Relaxed structures: amorphous C93B7 at 3.374 g/cm³

A learned potential made each cell by melting and quenching, and DFT then relaxed it at 0 K.

A cell of the glass, at a fixed density (B8C96), relaxed in r2SCAN+rVV10:
104
Lattice="8.4811 0 0 0 8.4811 0 0 0 8.4811" pbc="T T T"
C 6.538 3.159 0
C 7.283 6.13 0.079
C 5.443 7.697 0.064
C 3.363 0.431 0.16
C 0.027 1.648 0.158
C 5.716 1.875 0.451
C 5.118 5.096 0.465
C 3.607 5.384 0.477
C 7.654 0.3 0.612
C 5.965 6.425 0.708
C 1.974 0.7 0.772
C 1.497 3.743 0.82
C 8.023 5.085 0.809
C 2.963 3.937 0.915
C 1.639 7.776 0.88
C 4.314 8.072 0.918
C 7.048 3.904 1.176
B 3.515 6.736 1.285
C 0.675 2.546 1.35
C 5.687 4.364 1.805
C 5.651 1.814 1.925
C 1.652 1.522 1.975
C 2.248 7.198 2.037
C 4.904 0.381 2.117
C 7.871 3.014 2.093
C 0.108 5.428 2.132
C 7.352 0.29 2.15
C 3.58 3.231 2.213
C 5.877 6.608 2.167
C 5.068 3.114 2.387
C 7.011 1.748 2.617
C 2.928 1.93 2.635
B 1.361 6.109 2.596
C 6 7.955 2.68
C 8.291 4.182 2.907
C 5.571 5.485 2.851
C 3.782 0.672 2.983
C 2.747 8.081 3.114
B 8.337 6.736 3.17
C 8.282 8.315 3.181
B 1.021 0.877 3.276
C 3.569 3.557 3.814
C 0.838 3.951 3.906
C 5.051 3.181 3.971
C 2.631 2.408 4.077
C 1.819 5.055 4.061
C 6.896 1.555 4.204
C 1.16 2.49 4.163
C 7.943 4.546 4.239
C 3.15 4.851 4.169
C 1.425 6.48 4.212
C 6.107 7.773 4.235
C 7.368 0.081 4.413
C 4.314 0.885 4.376
C 5.431 5.441 4.431
C 7.746 6.015 4.424
C 2.53 7.463 4.429
C 5.409 1.9 4.613
C 1.937 0.309 4.656
C 6.386 6.441 4.897
C 3.028 1.293 4.985
C 5.761 4.11 4.972
C 4.015 5.667 5.006
C 4.875 8.189 5.008
C 7.253 3.828 5.241
C 0.356 6.616 5.244
C 7.616 2.348 5.297
C 3.72 7.103 5.275
C 0.599 2.09 5.47
C 8.257 8.027 5.562
C 0.881 0.52 5.724
B 1.787 4.502 5.9
C 5.518 2.26 6.168
C 5.211 3.664 6.347
C 0.747 5.618 6.309
C 5.265 0.147 6.432
C 3.318 4.97 6.365
C 3.162 1.317 6.45
C 6.96 1.889 6.549
C 1.266 3.079 6.473
B 7.927 4.681 6.51
C 6.334 6.634 6.47
C 4.571 1.4 6.834
C 3.605 7.181 6.834
C 7.422 7.758 6.788
C 6.622 0.497 6.944
C 3.925 3.869 6.907
B 1.435 0.016 7.142
C 5.09 7.357 7.129
C 2.953 8.456 7.219
C 2.223 2.256 7.283
C 0.169 3.621 7.349
C 6.818 5.445 7.257
C 2.967 5.888 7.528
C 5.835 4.338 7.72
C 1.387 5.866 7.676
C 7.685 2.575 7.756
C 3.341 3.057 8.048
C 1.31 1.251 8.059
C 1.02 7.233 8.174
C 8.025 7.46 8.214
B 4.294 1.795 8.316
C 6.346 0.534 8.434
C 0.731 4.596 8.443

A cell of the glass, at a fixed density (B6C92), relaxed in r2SCAN+rVV10:
98
Lattice="8.3192 0 0 0 8.3192 0 0 0 8.3192" pbc="T T T"
C 6.976 5.305 0.223
C 3.519 7.9 0.385
C 2.318 4.982 0.468
C 6.997 6.875 0.497
C 4.732 4.944 0.552
C 6.328 3.034 0.683
C 1.285 1.449 0.784
C 5.547 1.767 0.794
C 8.104 1.652 0.857
C 1.226 3.97 0.871
C 5.872 7.76 0.922
C 3.329 2.857 0.953
C 1.05 7.296 1.09
C 3.511 4.362 1.17
C 6.502 0.787 1.294
C 1.914 2.689 1.399
C 1.782 6.019 1.444
C 4.261 1.849 1.592
C 1.655 0.321 1.679
B 3.256 0.394 1.736
C 8.029 7.043 1.664
C 3.743 7.219 1.709
C 6.928 4.941 1.759
C 5.455 5.493 1.886
C 5.189 7.006 1.987
C 6.848 3.437 2.13
C 0.98 4.912 2.137
C 7.868 2.258 2.245
C 2.794 6.339 2.405
C 8.021 5.658 2.474
C 7.066 1.041 2.606
C 3.308 4.911 2.603
C 7.904 8.109 2.746
C 4.088 1.252 2.9
C 1.927 2.685 2.904
C 0.924 0.54 3.009
C 2.031 4.2 3.18
C 4.691 5.072 3.155
C 0.626 2.073 3.257
C 5.545 7.391 3.382
C 6.228 3.363 3.541
C 2.868 1.664 3.682
C 7.066 7.367 3.746
C 5.094 0.514 3.801
B 2.453 7.018 3.808
C 7.612 6.018 3.877
C 2.011 0.295 3.958
C 6.507 1.16 3.988
C 5.126 3.966 3.967
C 4.921 6.25 4.172
C 6.883 2.523 4.551
C 0.125 2.448 4.651
C 1.941 4.425 4.657
C 3.616 6.587 4.712
C 7.142 0.037 4.818
C 3.174 2.193 5.013
C 7.143 5.36 4.974
C 2.307 5.829 4.995
C 1.564 8.136 5.184
C 4.708 0.365 5.265
C 4.437 4.094 5.3
C 3.057 3.597 5.414
C 0.667 3.766 5.372
C 5.832 5.901 5.454
C 0.166 0.03 5.6
C 6.081 0.039 5.839
C 4.095 1.573 5.753
C 3.859 7.525 5.793
C 0.268 1.484 5.874
C 7.683 4.373 5.861
C 6.754 3.071 5.978
C 4.938 4.977 6.23
C 2.512 7.657 6.297
C 2.05 6.153 6.411
C 6.124 7.017 6.368
C 1.316 1.908 6.683
C 1.243 3.323 6.741
B 5.466 3.462 6.758
C 0.082 7.538 6.843
C 7.344 1.997 6.851
C 2.645 3.722 6.878
C 4.464 2.138 7.035
C 6.514 0.795 7.055
C 0.741 6.268 7.061
B 4.6 7.023 7.095
B 8.085 5.031 7.404
C 2.799 5.17 7.37
C 4.245 5.582 7.476
B 7.055 7.608 7.474
C 2.36 8.182 7.67
C 5.266 1.156 7.782
C 2.074 1.358 7.757
C 3.225 2.542 7.77
C 0.372 3.707 7.989
C 1.089 7.458 7.97
C 7.642 2.623 8.209
C 5.824 4.179 8.249
C 4.837 8.11 8.174

A cell of the glass, at a fixed density (B8C95), relaxed in r2SCAN+rVV10:
103
Lattice="8.4537 0 0 0 8.4537 0 0 0 8.4537" pbc="T T T"
C 0.633 1.386 0.031
C 3.028 1.445 0.019
C 5.518 4.767 0.008
C 1.166 7.136 0.031
B 8.027 6.955 0.107
C 3.168 4.305 0.268
C 7.695 1.903 0.39
C 6.848 4.559 0.351
C 4.555 3.811 0.481
C 1.152 0.029 0.619
C 5.5 0.396 0.699
C 4.38 1.438 0.704
C 1.812 2.167 0.707
C 3.135 5.709 0.843
B 5.041 7.381 0.845
C 0.906 4.731 0.966
C 1.66 6.12 1.032
B 2.022 3.698 1.205
C 7.794 7.039 1.659
C 1.437 0.269 1.932
C 7.372 1.876 1.862
C 4.889 3.318 1.921
C 6.963 4.437 1.872
C 6.364 0.682 1.961
C 5.771 6.698 2.043
C 1.635 1.695 2.132
C 4.221 1.959 2.161
C 8.372 4.704 2.16
C 3.622 5.645 2.332
B 6.458 3.048 2.403
C 6.838 7.815 2.392
C 4.404 6.895 2.548
C 5.988 5.288 2.613
C 1.392 6.472 2.555
C 4.627 4.531 2.712
C 8.397 6.106 2.672
C 5.259 1.074 2.811
C 0.325 2.181 2.822
C 1.993 4.096 2.904
C 2.898 1.988 2.983
C 1.475 7.867 3.086
C 0.563 3.763 3.172
C 2.333 5.524 3.191
C 4.047 7.909 3.308
C 2.814 3.313 3.795
C 7.265 7.788 3.786
C 2.749 8.153 3.863
C 5.052 0.362 3.974
C 4.171 3.938 4.031
C 6.449 5.463 4.023
C 7.584 6.394 3.994
C 0.218 8.372 4.066
C 2.86 1.118 4.153
C 0.296 1.413 4.154
C 6.501 2.924 4.201
C 0.219 4.241 4.637
C 4.996 2.853 4.729
C 7.075 4.25 4.682
C 6.156 8.214 4.741
B 4.266 1.37 4.842
C 1.722 1.565 4.941
C 7.482 1.899 4.945
C 4.092 5.156 4.896
B 2.689 5.871 4.887
C 5.278 5.893 4.9
C 2.802 7.419 5.148
C 2.15 2.951 5.215
C 0.839 5.481 5.215
C 8.251 6.418 5.343
C 0.303 7.79 5.503
C 5.415 7.166 5.648
C 6.762 0.762 5.663
C 0.804 3.446 5.788
C 1.683 7.9 6.03
C 6.702 4.494 6.106
C 4.007 7.708 6.101
C 8.151 2.49 6.172
C 4.666 3.278 6.156
C 4.282 0.759 6.322
C 1.781 0.919 6.29
B 5.094 4.783 6.285
C 7.882 0.099 6.447
C 3.174 2.963 6.42
C 1.731 5.556 6.364
C 7.296 5.782 6.566
C 5.744 1.113 6.766
B 0.407 1.285 6.944
C 7.043 3.226 6.897
C 6.214 6.788 6.914
C 3.065 1.447 6.972
C 1.285 4.251 7.022
C 5.604 2.531 7.073
C 1.898 6.93 7.154
C 3.352 7.16 7.326
C 2.615 3.905 7.41
C 5.164 5.84 7.62
C 7.152 7.866 7.591
C 6.447 0.637 8.049
C 7.781 5.521 7.976
C 0.309 4.432 8.11
C 7.617 3.358 8.234
C 4.899 2.549 8.36
C 4.028 6.602 8.42

A cell of the glass, at a fixed density (B6C92), relaxed in r2SCAN+rVV10:
98
Lattice="8.3192 0 0 0 8.3192 0 0 0 8.3192" pbc="T T T"
C 7.692 2.954 0.061
C 3.835 4.062 0.222
C 7.363 0.148 0.344
C 5.083 1.115 0.442
C 3.183 2.728 0.391
C 2.081 6.566 0.364
C 5.483 6.684 0.398
C 8.203 7.239 0.467
C 4.149 7.257 0.566
C 6.394 3.425 0.744
C 1.266 7.573 0.704
C 0.627 3.266 0.782
C 0.871 4.691 1.002
C 1.57 0.606 1.074
C 4.242 0.267 1.28
C 3.245 6.387 1.313
C 5.618 2.287 1.373
C 3.449 4.933 1.475
C 7.488 0.839 1.591
C 2.922 0.875 1.683
C 8 5.169 1.673
C 7.672 6.516 1.754
C 3.134 2.373 1.894
B 6.02 6.389 1.874
C 0.521 1.158 1.987
C 0.557 2.622 2.09
C 6.954 4.155 2.059
C 1.984 4.709 2.075
C 6.581 1.703 2.285
C 4.489 2.894 2.473
B 1.927 3.218 2.595
C 4.429 4.437 2.633
C 7.51 2.888 2.701
C 5.888 4.969 2.695
C 2.943 6.859 2.716
C 4.66 0.169 2.76
C 2.988 0.105 2.917
C 5.395 7.237 3.01
C 1.95 5.809 3.24
B 8.17 7.362 3.243
C 0.522 0.572 3.324
C 5.62 1.153 3.37
B 4.062 6.623 3.806
C 6.634 7.504 3.843
C 1.977 0.67 3.891
C 4.964 2.357 3.891
C 3.961 4.976 4.019
C 1.841 3.47 4.124
C 1.032 6.691 4.078
C 7.631 2.701 4.152
C 6.229 5.21 4.199
C 7.907 1.225 4.342
C 6.478 0.516 4.402
C 2.544 4.848 4.37
C 0.424 3.679 4.498
C 2.337 2.085 4.671
C 6.232 2.854 4.794
C 6.538 6.462 4.751
C 1.911 7.858 4.812
C 3.823 2.087 4.995
C 3.444 7.519 5.1
C 6.231 4.199 5.216
C 0.065 4.755 5.218
B 4.766 4.707 5.329
C 0.782 5.992 5.353
C 4.087 0.612 5.628
C 5.679 0.625 5.732
C 0.225 1.197 5.653
C 2.168 5.538 5.755
C 1.539 2.005 5.934
C 1.023 8.231 6.022
C 4.11 3.286 6.098
C 6.864 6.81 6.133
C 6.135 2.015 6.155
C 7.34 4.454 6.218
C 3.305 6.57 6.268
C 0.238 6.962 6.332
C 7.583 1.859 6.601
C 4.382 5.524 6.596
C 6.152 7.963 6.676
C 1.908 0.867 6.856
C 1.279 3.259 6.862
C 8.002 3.292 6.949
C 1.99 4.628 6.919
C 3.417 0.674 7.018
C 5.089 2.769 7.033
C 3.444 4.379 7.124
C 6.978 5.639 7.062
C 8.316 6.257 7.641
B 3.352 7.505 7.557
C 5.561 5.511 7.669
C 4.128 1.776 7.839
C 7.981 1.416 7.991
C 1.224 1.309 8.103
C 1.261 5.461 8.075
C 6.034 8.181 8.116
C 1.686 2.704 8.227
C 5.35 4.015 8.164

A cell of the glass, at a fixed density (B8C95), relaxed in r2SCAN+rVV10:
103
Lattice="8.4537 0 0 0 8.4537 0 0 0 8.4537" pbc="T T T"
C 6.735 4.477 0.033
C 3.117 3.275 0.104
C 5.072 6.465 0.23
C 2.424 0.799 0.406
C 1.571 5.253 0.357
C 4.693 0.615 0.503
C 4.041 5.446 0.647
C 1.04 1.19 0.701
C 7.827 3.555 0.695
C 1.806 3.782 0.652
C 2.753 6.216 0.723
C 7.385 2.052 0.996
C 0.461 7.087 1.005
C 5.325 3.016 1.192
C 6.746 7.948 1.174
C 3.545 1.199 1.304
C 3.851 2.681 1.286
C 6.628 5.23 1.337
C 6.026 6.623 1.389
C 0.658 5.681 1.484
C 5.724 0.536 1.57
B 1.393 8.052 1.642
C 0.059 1.286 1.71
C 6.207 1.953 1.811
C 7.968 4.806 1.82
B 8.022 8.012 2.039
C 5.691 4.27 2.094
C 4.306 4.793 2.07
C 1.954 3.849 2.216
C 2.734 6.419 2.28
C 3.448 3.55 2.397
C 1.714 5.34 2.633
C 5.299 6.87 2.738
B 3.467 0.524 2.772
C 2.368 7.787 2.831
C 5.077 8.379 2.777
C 4.035 6.036 2.88
B 8.341 1.957 3.076
C 6.777 2.358 3.211
C 1.068 3.068 3.213
C 6.552 3.891 3.381
C 7.795 4.734 3.353
C 8.153 7.49 3.457
C 3.71 3.04 3.803
C 1.626 1.964 3.904
C 5.537 0.394 3.992
C 3.058 1.63 3.975
C 4.033 5.359 4.139
C 7.602 6.185 4.059
C 6.073 6.514 4.089
C 0.422 4.054 4.199
C 1.633 4.976 4.182
C 0.454 1.265 4.355
C 5.989 1.716 4.416
B 1.998 7.504 4.411
C 0.391 8.254 4.426
C 3.061 4.321 4.515
C 5.006 2.892 4.688
C 5.952 4.085 4.734
C 5.28 5.407 4.749
C 5.79 7.765 4.892
C 1.499 6.102 5.115
C 3.121 1.103 5.492
C 8.435 6.307 5.499
C 8.246 1.874 5.586
C 3.005 8.067 5.582
C 6.855 1.309 5.727
C 8.282 3.458 5.695
C 8.349 7.742 5.688
C 4.45 7.559 5.808
C 6.896 8.198 5.852
C 3.29 3.95 5.951
C 4.506 2.96 6.071
C 6.831 4.017 6.066
C 2.042 1.827 6.177
B 4.714 6.018 6.178
C 2.095 3.187 6.392
C 2.157 5.969 6.543
C 3.992 1.714 6.636
B 0.795 1.173 6.683
C 3.528 5.149 6.754
C 5.817 3.15 6.887
C 0.866 3.832 6.889
C 2.232 7.465 6.866
C 0.799 8.064 6.873
C 6.325 1.768 7.069
C 8.256 5.963 7.065
C 6.326 7.674 7.14
C 4.96 8.152 7.067
C 6.994 5.197 7.203
C 1.092 5.28 7.346
C 5.894 6.22 7.277
C 5.034 1.087 7.438
B 2.834 2.041 7.637
C 0.361 1.724 7.98
C 8.435 7.346 7.976
C 7.362 1.371 8.119
C 4.014 4.414 8.09
C 5.474 3.726 8.221
C 7.197 8.206 8.223
C 0.575 3.218 8.3
C 2.849 7.595 8.278
C 4.327 7.728 8.33

A cell of the glass, at a fixed density (B6C92), relaxed in r2SCAN+rVV10:
98
Lattice="8.3192 0 0 0 8.3192 0 0 0 8.3192" pbc="T T T"
C 4.776 1.073 0.134
C 8.185 3.862 0.218
C 1.266 4.519 0.154
C 7.443 1.532 0.281
C 5.986 4.663 0.383
C 6.893 7.446 0.454
C 2.385 2.025 0.615
C 3.818 1.987 0.594
C 3.699 4.302 0.602
C 4.384 6.557 0.68
C 1.801 0.642 0.775
C 5.806 3.191 0.798
C 7.944 6.312 0.799
C 7.36 4.963 0.873
C 7.976 2.729 1.11
C 4.755 5.198 1.086
C 2.859 6.7 1.129
C 7.401 0.433 1.21
C 4.429 3.092 1.195
C 5.491 7.338 1.249
C 2.377 4.375 1.264
C 4.972 0.413 1.561
C 0.483 0.573 1.812
C 2.167 3.018 1.825
C 2.515 7.995 1.764
C 6.766 3.114 1.921
C 0.388 6.585 2.114
C 2.484 5.577 2.181
C 6.25 0.829 2.288
B 0.761 2.916 2.25
C 1.104 7.731 2.269
B 7.164 4.55 2.424
C 3.68 0.157 2.569
C 4.756 4.909 2.631
C 4.405 3.368 2.704
C 5.744 6.928 2.658
C 1.124 5.569 2.846
C 0.388 4.312 2.909
C 6.48 2.141 2.954
C 0.596 1.579 3.056
C 3.052 2.878 3.078
C 6.125 5.541 3.075
C 3.613 5.713 3.203
C 6.489 8.06 3.17
C 4.262 7.157 3.317
C 3.197 1.355 3.528
C 5.298 2.645 3.731
B 0.66 6.814 3.813
C 7.697 2.061 3.861
C 1.64 1.134 4.108
B 8.094 3.605 4.255
C 7.221 8.136 4.292
C 2.769 3.657 4.42
C 4.358 1.529 4.508
C 6.602 5.772 4.531
C 1.608 7.975 4.47
C 3.341 5.084 4.593
C 4.646 7.333 4.709
C 7.668 6.846 4.786
C 7.359 1.086 4.87
C 5.599 3.683 4.866
C 1.376 3.638 4.968
C 6.968 4.4 5.035
C 4.977 0.231 5.169
C 4.642 4.883 5.243
C 5.364 6.177 5.324
C 1.39 2.131 5.432
C 2.381 7.511 5.479
C 3.803 2.408 5.566
C 2.536 5.942 5.725
C 1.4 4.837 6.044
C 5.092 3.026 6.143
C 6.872 1.255 6.261
C 2.62 1.794 6.289
C 7.983 6.974 6.281
C 5.832 0.219 6.395
C 7.295 4.61 6.508
C 2.809 0.275 6.632
C 4.673 4.318 6.652
C 0.161 5.604 6.701
C 0.516 2.285 6.776
C 5.615 6.334 6.841
C 6.304 2.463 6.866
B 0.47 8.145 6.96
C 7.694 3.359 7.105
C 3.148 6.028 7.147
C 6.631 7.346 7.058
C 8.045 1.124 7.216
C 5.936 4.968 7.235
B 4.347 0.088 7.256
C 2.053 4.038 7.264
C 1.927 2.545 7.423
C 3.45 4.566 7.478
C 4.365 6.821 7.506
C 1.796 8.123 7.75
C 0.803 5.888 8.125
C 2.097 6.674 8.095
C 6.042 2.012 8.239
